Relaxed crystal structures

CdZn15Ge16O48 (R3), relaxed in r2SCANh:
{"group": "R3", "cell": {"a": 9.92, "c": 27.775}, "sites": [["Cd", "3a", 0, 0, 0], ["Zn", "3a", 0, 0, 0.1336], ["Zn", "3a", 0, 0, 0.5004], ["Zn", "3a", 0, 0, 0.6329], ["Zn", "9b", 0, 0.4994, 0.1332], ["Zn", "9b", 0.166, 0.3335, 0.3343], ["Zn", "9b", 0.1665, 0.8324, 0.8339], ["Zn", "9b", 0.1678, 0.831, 0.9662], ["Ge", "3a", 0, 0, 0.2386], ["Ge", "3a", 0, 0, 0.3952], ["Ge", "3a", 0, 0, 0.7383], ["Ge", "3a", 0, 0, 0.8929], ["Ge", "9b", 0.0007, 0.4993, 0.2378], ["Ge", "9b", 0.0025, 0.5012, 0.3957], ["Ge", "9b", 0.1658, 0.8309, 0.0724], ["Ge", "9b", 0.1661, 0.8324, 0.2284], ["O", "9b", 0.0053, 0.3175, 0.5283], ["O", "9b", 0.0074, 0.8053, 0.0293], ["O", "9b", 0.0077, 0.3177, 0.0288], ["O", "9b", 0.0076, 0.8198, 0.5289], ["O", "9b", 0.0131, 0.8553, 0.6958], ["O", "9b", 0.0139, 0.8551, 0.1957], ["O", "9b", 0.0212, 0.1738, 0.7713], ["O", "9b", 0.0208, 0.6725, 0.2709], ["O", "9b", 0.0216, 0.6749, 0.7729], ["O", "9b", 0.0231, 0.1742, 0.2715], ["O", "9b", 0.1524, 0.478, 0.2712], ["O", "9b", 0.1535, 0.4801, 0.7707], ["O", "9b", 0.1594, 0.0147, 0.4384], ["O", "9b", 0.16, 0.0104, 0.9354], ["O", "9b", 0.1716, 0.152, 0.3627], ["O", "9b", 0.1751, 0.152, 0.8608]]}

Zn15Ge17O48 (R3), no spin, relaxed in r2SCANh:
{"group": "R3", "cell": {"a": 9.911, "c": 27.916}, "sites": [["Ge", "3a", 0, 0, 0], ["Zn", "3a", 0, 0, 0.1328], ["Zn", "3a", 0, 0, 0.4985], ["Zn", "3a", 0, 0, 0.631], ["Zn", "9b", -0.0012, 0.4992, 0.1319], ["Zn", "9b", 0.1653, 0.3334, 0.3328], ["Zn", "9b", 0.1679, 0.8338, 0.8333], ["Zn", "9b", 0.1677, 0.8329, 0.9643], ["Ge", "3a", 0, 0, 0.2375], ["Ge", "3a", 0, 0, 0.3934], ["Ge", "3a", 0, 0, 0.7363], ["Ge", "3a", 0, 0, 0.8913], ["Ge", "9b", 0.0015, 0.4991, 0.2355], ["Ge", "9b", 0.0026, 0.5008, 0.3952], ["Ge", "9b", 0.1671, 0.8319, 0.0716], ["Ge", "9b", 0.1653, 0.8316, 0.2272], ["O", "9b", 0.0032, 0.3143, 0.5263], ["O", "9b", 0.0066, 0.8139, 0.0298], ["O", "9b", 0.0076, 0.3171, 0.0279], ["O", "9b", 0.0074, 0.8201, 0.5275], ["O", "9b", 0.0139, 0.8545, 0.6943], ["O", "9b", 0.0131, 0.8547, 0.1949], ["O", "9b", 0.0207, 0.1728, 0.7696], ["O", "9b", 0.0196, 0.6708, 0.2694], ["O", "9b", 0.0211, 0.6741, 0.7713], ["O", "9b", 0.0237, 0.1747, 0.2704], ["O", "9b", 0.1528, 0.4778, 0.2697], ["O", "9b", 0.1521, 0.4785, 0.7705], ["O", "9b", 0.1582, 0.0131, 0.4366], ["O", "9b", 0.1623, 0.0085, 0.9315], ["O", "9b", 0.1739, 0.1528, 0.3611], ["O", "9b", 0.1755, 0.1522, 0.8585]]}

LiZn14Ge16SbO48 (R3), no spin, relaxed in r2SCANh:
{"group": "R3", "cell": {"a": 9.922, "c": 27.901}, "sites": [["Sb", "3a", 0, 0, -0.0015], ["Zn", "3a", 0, 0, 0.134], ["Li", "3a", 0, 0, 0.5018], ["Zn", "3a", 0, 0, 0.6322], ["Zn", "9b", 0.0103, 0.5064, 0.1347], ["Zn", "9b", 0.1669, 0.336, 0.3345], ["Zn", "9b", 0.1671, 0.8345, 0.8341], ["Zn", "9b", 0.1734, 0.8264, 0.965], ["Ge", "3a", 0, 0, 0.2373], ["Ge", "3a", 0, 0, 0.3959], ["Ge", "3a", 0, 0, 0.7392], ["Ge", "3a", 0, 0, 0.8905], ["Ge", "9b", 0.0036, 0.5008, 0.2374], ["Ge", "9b", 0.0051, 0.5007, 0.397], ["Ge", "9b", 0.167, 0.8303, 0.0724], ["Ge", "9b", 0.1648, 0.8291, 0.2277], ["O", "9b", 0.0042, 0.3166, 0.5284], ["O", "9b", 0.0047, 0.8059, 0.0299], ["O", "9b", 0.0074, 0.3155, 0.0284], ["O", "9b", 0.0095, 0.8201, 0.5293], ["O", "9b", 0.0142, 0.8563, 0.6966], ["O", "9b", 0.0125, 0.8537, 0.1952], ["O", "9b", 0.0177, 0.1732, 0.772], ["O", "9b", 0.0193, 0.6708, 0.2715], ["O", "9b", 0.0221, 0.6751, 0.7725], ["O", "9b", 0.0268, 0.1745, 0.2706], ["O", "9b", 0.1524, 0.4767, 0.2717], ["O", "9b", 0.1533, 0.4808, 0.7705], ["O", "9b", 0.1603, 0.0153, 0.437], ["O", "9b", 0.1602, 0.0079, 0.9347], ["O", "9b", 0.1727, 0.1528, 0.3618], ["O", "9b", 0.175, 0.1519, 0.8608]]}

LiBiZn14Ge16O48 (R3), no spin, relaxed in r2SCANh:
{"group": "R3", "cell": {"a": 9.933, "c": 27.917}, "sites": [["Bi", "3a", 0, 0, -0.0006], ["Zn", "3a", 0, 0, 0.1343], ["Li", "3a", 0, 0, 0.502], ["Zn", "3a", 0, 0, 0.6322], ["Zn", "9b", 0.0106, 0.5062, 0.1347], ["Zn", "9b", 0.1665, 0.336, 0.3347], ["Zn", "9b", 0.1662, 0.8339, 0.8341], ["Zn", "9b", 0.1735, 0.8249, 0.9649], ["Ge", "3a", 0, 0, 0.2372], ["Ge", "3a", 0, 0, 0.3961], ["Ge", "3a", 0, 0, 0.7393], ["Ge", "3a", 0, 0, 0.8903], ["Ge", "9b", 0.0034, 0.5005, 0.2373], ["Ge", "9b", 0.006, 0.5015, 0.397], ["Ge", "9b", 0.1662, 0.8289, 0.0723], ["Ge", "9b", 0.1648, 0.8289, 0.2277], ["O", "9b", 0.0039, 0.3168, 0.5284], ["O", "9b", 0.0048, 0.7977, 0.0294], ["O", "9b", 0.0074, 0.3147, 0.0281], ["O", "9b", 0.0097, 0.8204, 0.5293], ["O", "9b", 0.0133, 0.8565, 0.6968], ["O", "9b", 0.0126, 0.8538, 0.1951], ["O", "9b", 0.0178, 0.1735, 0.7721], ["O", "9b", 0.0194, 0.6708, 0.2712], ["O", "9b", 0.0222, 0.6756, 0.7731], ["O", "9b", 0.0271, 0.1744, 0.2705], ["O", "9b", 0.1523, 0.4766, 0.2716], ["O", "9b", 0.1547, 0.4827, 0.7695], ["O", "9b", 0.1608, 0.016, 0.4371], ["O", "9b", 0.16, 0.0073, 0.9344], ["O", "9b", 0.1708, 0.1523, 0.362], ["O", "9b", 0.1751, 0.1515, 0.8607]]}

LiZn14Ge16AsO48 (R3), no spin, relaxed in r2SCANh:
{"group": "R3", "cell": {"a": 9.892, "c": 27.908}, "sites": [["As", "3a", 0, 0, 0.0023], ["Zn", "3a", 0, 0, 0.1342], ["Li", "3a", 0, 0, 0.5015], ["Zn", "3a", 0, 0, 0.6314], ["Zn", "9b", 0.0085, 0.5075, 0.135], ["Zn", "9b", 0.1678, 0.3357, 0.3334], ["Zn", "9b", 0.1687, 0.8378, 0.8351], ["Zn", "9b", 0.1728, 0.8319, 0.9639], ["Ge", "3a", 0, 0, 0.2375], ["Ge", "3a", 0, 0, 0.3952], ["Ge", "3a", 0, 0, 0.7388], ["Ge", "3a", 0, 0, 0.8933], ["Ge", "9b", 0.0029, 0.5001, 0.2372], ["Ge", "9b", 0.0035, 0.4986, 0.3974], ["Ge", "9b", 0.1709, 0.8342, 0.0726], ["Ge", "9b", 0.1641, 0.8285, 0.2277], ["O", "9b", 0.0032, 0.3139, 0.528], ["O", "9b", 0.0037, 0.8296, 0.0318], ["O", "9b", 0.0069, 0.3167, 0.0288], ["O", "9b", 0.0096, 0.8198, 0.5291], ["O", "9b", 0.0166, 0.8552, 0.6961], ["O", "9b", 0.0114, 0.8528, 0.1953], ["O", "9b", 0.0175, 0.1724, 0.7718], ["O", "9b", 0.0187, 0.6702, 0.2718], ["O", "9b", 0.0217, 0.6729, 0.7703], ["O", "9b", 0.0267, 0.1749, 0.2707], ["O", "9b", 0.1531, 0.4766, 0.2716], ["O", "9b", 0.1503, 0.4772, 0.7724], ["O", "9b", 0.1582, 0.0121, 0.4364], ["O", "9b", 0.1631, 0.0086, 0.9338], ["O", "9b", 0.1778, 0.1538, 0.3611], ["O", "9b", 0.1745, 0.1518, 0.8607]]}

CaZn15Ge16O48 (R3), relaxed in r2SCANh:
{"group": "R3", "cell": {"a": 9.922, "c": 27.809}, "sites": [["Ca", "3a", 0, 0, 0], ["Zn", "3a", 0, 0, 0.1358], ["Zn", "3a", 0, 0, 0.5025], ["Zn", "3a", 0, 0, 0.6351], ["Zn", "9b", 0.0003, 0.4991, 0.1353], ["Zn", "9b", 0.1655, 0.3339, 0.3368], ["Zn", "9b", 0.1666, 0.8323, 0.836], ["Zn", "9b", 0.1685, 0.8295, 0.9683], ["Ge", "3a", 0, 0, 0.2407], ["Ge", "3a", 0, 0, 0.3973], ["Ge", "3a", 0, 0, 0.7404], ["Ge", "3a", 0, 0, 0.8943], ["Ge", "9b", 0.0006, 0.4987, 0.2398], ["Ge", "9b", 0.0025, 0.5017, 0.398], ["Ge", "9b", 0.165, 0.8303, 0.0746], ["Ge", "9b", 0.1658, 0.8319, 0.2306], ["O", "9b", 0.0049, 0.3171, 0.5304], ["O", "9b", 0.0074, 0.8047, 0.032], ["O", "9b", 0.0076, 0.3166, 0.0309], ["O", "9b", 0.0079, 0.8202, 0.5311], ["O", "9b", 0.0129, 0.8553, 0.698], ["O", "9b", 0.0138, 0.8549, 0.198], ["O", "9b", 0.0204, 0.6718, 0.273], ["O", "9b", 0.0211, 0.1737, 0.7734], ["O", "9b", 0.0214, 0.675, 0.7755], ["O", "9b", 0.0238, 0.1743, 0.2737], ["O", "9b", 0.1524, 0.4778, 0.2734], ["O", "9b", 0.1534, 0.48, 0.773], ["O", "9b", 0.1595, 0.0149, 0.4404], ["O", "9b", 0.1601, 0.0098, 0.9373], ["O", "9b", 0.1713, 0.1521, 0.3648], ["O", "9b", 0.1752, 0.152, 0.8629]]}

HgZn15Ge16O48 (R3), relaxed in r2SCANh:
{"group": "R3", "cell": {"a": 9.931, "c": 27.792}, "sites": [["Hg", "3a", 0, 0, 0], ["Zn", "3a", 0, 0, 0.1289], ["Zn", "3a", 0, 0, 0.4955], ["Zn", "3a", 0, 0, 0.6278], ["Zn", "9b", 0.0004, 0.5, 0.9958], ["Zn", "9b", 0.1659, 0.8324, 0.8292], ["Zn", "9b", 0.1665, 0.3334, 0.4616], ["Zn", "9b", 0.1673, 0.832, 0.9606], ["Ge", "3a", 0, 0, 0.2336], ["Ge", "3a", 0, 0, 0.3905], ["Ge", "3a", 0, 0, 0.7332], ["Ge", "3a", 0, 0, 0.8885], ["Ge", "9b", 0.0008, 0.4995, 0.2324], ["Ge", "9b", 0.0039, 0.5013, 0.3907], ["Ge", "9b", 0.1663, 0.83, 0.0673], ["Ge", "9b", 0.1661, 0.8325, 0.2232], ["O", "9b", 0.0048, 0.3171, 0.5229], ["O", "9b", 0.0071, 0.7981, 0.0233], ["O", "9b", 0.0079, 0.3182, 0.0237], ["O", "9b", 0.0076, 0.8197, 0.5236], ["O", "9b", 0.0125, 0.8556, 0.6908], ["O", "9b", 0.0139, 0.8553, 0.1906], ["O", "9b", 0.0211, 0.1737, 0.7664], ["O", "9b", 0.0211, 0.673, 0.2655], ["O", "9b", 0.0222, 0.6752, 0.7679], ["O", "9b", 0.0228, 0.1742, 0.2664], ["O", "9b", 0.1526, 0.4782, 0.2659], ["O", "9b", 0.1546, 0.4817, 0.7647], ["O", "9b", 0.1594, 0.0146, 0.4336], ["O", "9b", 0.1609, 0.0105, 0.9297], ["O", "9b", 0.1704, 0.1515, 0.3579], ["O", "9b", 0.1751, 0.1518, 0.8557]]}

Zn15SnGe16O48 (R3), relaxed in r2SCANh:
{"group": "R3", "cell": {"a": 9.942, "c": 27.941}, "sites": [["Zn", "3a", 0, 0, 0], ["Zn", "3a", 0, 0, 0.1323], ["Zn", "3a", 0, 0, 0.4986], ["Zn", "9b", 0.0001, 0.4989, 0.631], ["Zn", "9b", 0.0003, 0.4996, 0.4994], ["Zn", "9b", 0.0014, 0.5011, 0.1315], ["Zn", "9b", 0.0052, 0.5032, 0.0005], ["Sn", "3a", 0, 0, 0.6313], ["Ge", "3a", 0, 0, 0.2372], ["Ge", "3a", 0, 0, 0.394], ["Ge", "3a", 0, 0, 0.7414], ["Ge", "3a", 0, 0, 0.8947], ["Ge", "9b", 0.0005, 0.5017, 0.7374], ["Ge", "9b", 0.0032, 0.5041, 0.893], ["Ge", "9b", 0.1658, 0.3351, 0.7291], ["Ge", "9b", 0.1685, 0.3379, 0.5694], ["O", "9b", 0.0044, 0.6865, 0.0289], ["O", "9b", 0.0062, 0.1857, 0.5289], ["O", "9b", 0.0079, 0.1611, 0.6998], ["O", "9b", 0.008, 0.1888, 0.0283], ["O", "9b", 0.0086, 0.6887, 0.5254], ["O", "9b", 0.0144, 0.159, 0.194], ["O", "9b", 0.0187, 0.8485, 0.2695], ["O", "9b", 0.0212, 0.3514, 0.7715], ["O", "9b", 0.0243, 0.3497, 0.2702], ["O", "9b", 0.0238, 0.848, 0.7729], ["O", "9b", 0.1307, 0.6733, 0.2693], ["O", "9b", 0.1536, 0.6742, 0.7704], ["O", "9b", 0.157, 0.1444, 0.9366], ["O", "9b", 0.1584, 0.1448, 0.4365], ["O", "9b", 0.173, 0.0205, 0.8614], ["O", "9b", 0.1744, 0.0241, 0.361]]}

Zn16Ge15SiO48 (R3), relaxed in r2SCANh:
{"group": "R3", "cell": {"a": 9.87, "c": 27.63}, "sites": [["Zn", "3a", 0, 0, 0], ["Zn", "3a", 0, 0, 0.1324], ["Zn", "3a", 0, 0, 0.4994], ["Zn", "3a", 0, 0, 0.6327], ["Zn", "9b", 0.0004, 0.5004, 0.6329], ["Zn", "9b", 0.1664, 0.3349, 0.8332], ["Zn", "9b", 0.1671, 0.3344, 0.3331], ["Zn", "9b", 0.1673, 0.829, 0.4654], ["Ge", "3a", 0, 0, 0.2381], ["Ge", "3a", 0, 0, 0.3945], ["Ge", "3a", 0, 0, 0.8943], ["Ge", "9b", 0, 0.4993, 0.2378], ["Ge", "9b", 0.0003, 0.5001, 0.7382], ["Ge", "9b", 0.0044, 0.502, 0.3945], ["Ge", "9b", 0.1661, 0.8324, 0.2277], ["Si", "3a", 0, 0, 0.7361], ["O", "9b", 0.0062, 0.1885, 0.0285], ["O", "9b", 0.0068, 0.1879, 0.5283], ["O", "9b", 0.0069, 0.6882, 0.0282], ["O", "9b", 0.0085, 0.6883, 0.5279], ["O", "9b", 0.0113, 0.1524, 0.6956], ["O", "9b", 0.0154, 0.1595, 0.1948], ["O", "9b", 0.0188, 0.8554, 0.7686], ["O", "9b", 0.021, 0.847, 0.2709], ["O", "9b", 0.0219, 0.3474, 0.2711], ["O", "9b", 0.0216, 0.3466, 0.7712], ["O", "9b", 0.1512, 0.6758, 0.7714], ["O", "9b", 0.1519, 0.6735, 0.2708], ["O", "9b", 0.1593, 0.1447, 0.9375], ["O", "9b", 0.1594, 0.1462, 0.4376], ["O", "9b", 0.1744, 0.0214, 0.3617], ["O", "9b", 0.1739, 0.0209, 0.8613]]}

PbZn15Ge16O48 (R3), relaxed in r2SCANh:
{"group": "R3", "cell": {"a": 9.952, "c": 27.935}, "sites": [["Pb", "3a", 0, 0, 0], ["Zn", "3a", 0, 0, 0.1315], ["Zn", "3a", 0, 0, 0.4978], ["Zn", "3a", 0, 0, 0.6298], ["Zn", "9b", 0.0001, 0.4993, 0.1303], ["Zn", "9b", 0.0001, 0.4991, 0.9991], ["Zn", "9b", 0.1659, 0.8317, 0.8316], ["Zn", "9b", 0.1687, 0.8292, 0.9624], ["Ge", "3a", 0, 0, 0.2357], ["Ge", "3a", 0, 0, 0.3929], ["Ge", "3a", 0, 0, 0.7352], ["Ge", "3a", 0, 0, 0.8883], ["Ge", "9b", 0.0015, 0.4986, 0.2339], ["Ge", "9b", 0.0053, 0.5024, 0.3935], ["Ge", "9b", 0.165, 0.8279, 0.0699], ["Ge", "9b", 0.1655, 0.8315, 0.2256], ["O", "9b", 0.0028, 0.3155, 0.5248], ["O", "9b", 0.0068, 0.7887, 0.0265], ["O", "9b", 0.0081, 0.3165, 0.0259], ["O", "9b", 0.0078, 0.8204, 0.526], ["O", "9b", 0.0118, 0.8561, 0.6933], ["O", "9b", 0.0136, 0.8553, 0.1932], ["O", "9b", 0.0199, 0.6711, 0.2672], ["O", "9b", 0.0206, 0.1735, 0.7684], ["O", "9b", 0.0225, 0.6759, 0.7715], ["O", "9b", 0.0244, 0.1744, 0.2687], ["O", "9b", 0.1525, 0.4779, 0.2679], ["O", "9b", 0.1553, 0.483, 0.7664], ["O", "9b", 0.1597, 0.0151, 0.4359], ["O", "9b", 0.1611, 0.0071, 0.9297], ["O", "9b", 0.1683, 0.1509, 0.3606], ["O", "9b", 0.1759, 0.1514, 0.8568]]}
